Relaxed structures from a DFT study of gaseous CoO2; name: cobalt dioxide

They can include metastable forms and fragments. An ion may have rearranged or come apart. Learned potentials proposed many of the starting structures.

The neutral form of CoO2 (1 Co and 2 O atoms, quartet), relaxed in ωB97X-D3(BJ):
3
pbc="F F F"
Co -0.045 0.006 -0.017
O 1.609 -0.148 0.591
O -1.564 0.143 -0.574

The cation of CoO2 (1 Co and 2 O atoms, charge +1, triplet), relaxed in ωB97X-D3(BJ):
3
pbc="F F F"
Co 1.022 -0.389 0.526
O -0.59 0.62 0.205
O -0.432 -0.231 -0.732

The anion of CoO2 (1 Co and 2 O atoms, charge -1, quintet), relaxed in ωB97X-D3(BJ):
3
pbc="F F F"
Co 0 0 0
O 1.57 -0.146 0.559
O -1.569 0.146 -0.559
